Relaxed structures: Ia-3 Lu2O3(100) on 4H SiC(11-20)

1 cell of Lu2O3(100) on 2 of SiC(11-20), with [010] along [0001]; the film is strained by +4.0% and −1.7% in the plane and −1.0% along its normal. The learned potential PET-MAD placed the film on the substrate, for up to three pairs of terminations. DFT then relaxed up to 6 Å on each side of the interface, with the rest of the substrate held and the rest of the film rigid, and the same atoms of each slab alone.

The strained slab of Ia-3 Lu2O3(100) alone (64 Lu and 96 O atoms), relaxed in r2SCAN+rVV10:
160
Lattice="0 10.0628 0 -10.6485 0 0 0 0 35.84" pbc="T T F"
O -6.773 9.053 6.797
Lu -2.709 0.09 8.017
Lu -7.91 0.17 7.993
Lu -5.909 7.814 8.217
Lu -0.339 2.853 8.306
O -9.84 1.011 8.595
O -1.662 4.283 8.899
O -7.21 6.319 8.924
O -4.35 9.476 8.87
O -1.595 8.864 8.981
O -6.954 1.579 9.051
O -1.873 1.573 9.139
O -4.816 3.613 9.115
O -4.445 6.736 9.384
O -9.715 3.816 9.504
O -7.133 8.994 9.529
Lu -5.712 5.166 10.081
Lu -3.179 3.189 10.16
Lu -0.372 0.173 10.303
Lu -5.676 0.384 10.349
Lu -3.14 8.015 10.337
Lu -8.3 2.482 10.379
Lu -0.507 5.124 10.434
Lu -8.21 7.376 10.426
O -9.565 8.971 11.23
O -4.151 1.571 11.312
O -7.197 3.985 11.328
O -1.88 6.561 11.316
O -9.972 1.633 11.598
O -9.656 6.231 11.63
O -1.468 3.806 11.684
O -4.311 4.356 11.733
O -6.783 6.716 11.718
O -4.638 8.903 11.651
O -1.744 9.326 11.745
O -7.066 1.26 11.821
Lu -5.648 2.82 12.507
Lu -0.389 7.779 12.497
Lu -8.705 0.232 12.844
Lu -3.375 0.25 12.843
Lu -7.997 5.261 12.866
Lu -2.723 5.253 12.869
Lu -0.379 2.735 13.199
Lu -5.682 7.795 13.198
O -1.754 1.211 13.949
O -9.631 4.305 13.949
O -4.307 6.242 13.949
O -7.079 9.335 13.948
O -4.622 1.688 14.065
O -6.765 3.826 14.065
O -1.44 6.72 14.065
O -9.945 8.858 14.065
O -9.537 1.542 14.422
O -1.848 3.973 14.422
O -7.172 6.574 14.422
O -4.213 9.004 14.422
Lu -5.693 0.242 15.388
Lu -0.369 0.242 15.388
Lu -3.03 2.424 15.387
Lu -8.355 3.091 15.388
Lu -5.693 5.273 15.388
Lu -0.368 5.273 15.388
Lu -3.031 7.456 15.388
Lu -8.354 8.122 15.388
O -7.173 1.542 16.354
O -4.213 3.973 16.354
O -9.537 6.573 16.354
O -1.848 9.004 16.354
O -1.44 1.689 16.711
O -9.945 3.826 16.711
O -4.621 6.72 16.711
O -6.764 8.858 16.711
O -4.306 1.21 16.827
O -7.079 4.304 16.827
O -1.755 6.242 16.827
O -9.631 9.336 16.827
Lu -5.692 2.757 17.578
Lu -0.368 7.789 17.578
Lu -8.008 0.241 17.921
Lu -2.684 0.242 17.921
Lu -8.701 5.273 17.921
Lu -3.377 5.273 17.921
Lu -0.368 2.757 18.264
Lu -5.692 7.789 18.264
O -9.631 1.21 19.016
O -1.754 4.304 19.015
O -7.078 6.243 19.015
O -4.307 9.336 19.016
O -6.764 1.689 19.131
O -4.621 3.826 19.131
O -9.946 6.719 19.131
O -1.44 8.858 19.131
O -1.848 1.542 19.489
O -9.537 3.973 19.489
O -4.213 6.574 19.488
O -7.172 9.004 19.488
Lu -5.693 0.242 20.455
Lu -0.369 0.242 20.455
Lu -8.355 2.424 20.455
Lu -3.03 3.091 20.454
Lu -5.693 5.273 20.454
Lu -0.368 5.273 20.454
Lu -8.355 7.456 20.454
Lu -3.031 8.122 20.455
O -4.212 1.542 21.42
O -7.172 3.973 21.42
O -1.848 6.573 21.42
O -9.537 9.004 21.42
O -9.946 1.688 21.777
O -1.44 3.826 21.778
O -6.764 6.72 21.777
O -4.621 8.858 21.778
O -7.079 1.211 21.894
O -4.307 4.304 21.893
O -9.631 6.242 21.893
O -1.754 9.335 21.894
Lu -5.686 2.782 22.672
Lu -0.379 7.776 22.673
Lu -8.703 0.249 22.996
Lu -3.331 0.268 22.997
Lu -8.019 5.274 23.033
Lu -2.697 5.27 23.029
Lu -0.414 2.697 23.361
Lu -5.67 7.793 23.358
O -1.736 1.142 24.141
O -9.656 4.266 24.076
O -4.326 6.24 24.125
O -4.591 1.721 24.198
O -1.428 6.687 24.236
O -9.913 8.845 24.157
O -7.045 9.355 24.238
O -6.751 3.862 24.284
O -9.486 1.53 24.539
O -4.17 9.02 24.548
O -1.932 3.942 24.557
O -7.154 6.609 24.648
Lu -5.552 0.382 25.464
Lu -8.48 8.214 25.476
Lu -8.397 3.019 25.555
Lu -0.401 5.102 25.587
Lu -5.694 5.352 25.606
Lu -2.918 7.59 25.576
Lu -0.332 0.367 25.825
Lu -2.877 2.325 25.754
O -7.008 1.645 26.433
O -9.569 6.587 26.367
O -1.629 8.889 26.542
O -1.188 1.978 26.766
O -4.16 3.947 26.817
O -9.761 3.916 26.892
O -4.497 6.751 26.922
O -4.371 1.199 27.005
O -1.72 6.126 27.05
O -9.486 9.285 26.979
O -6.888 4.478 27.295
Lu -5.705 2.652 27.617
Lu -0.138 7.779 27.707
Lu -8.793 5.357 27.929
Lu -3.373 5.474 27.944
O -9.933 6.538 29.139
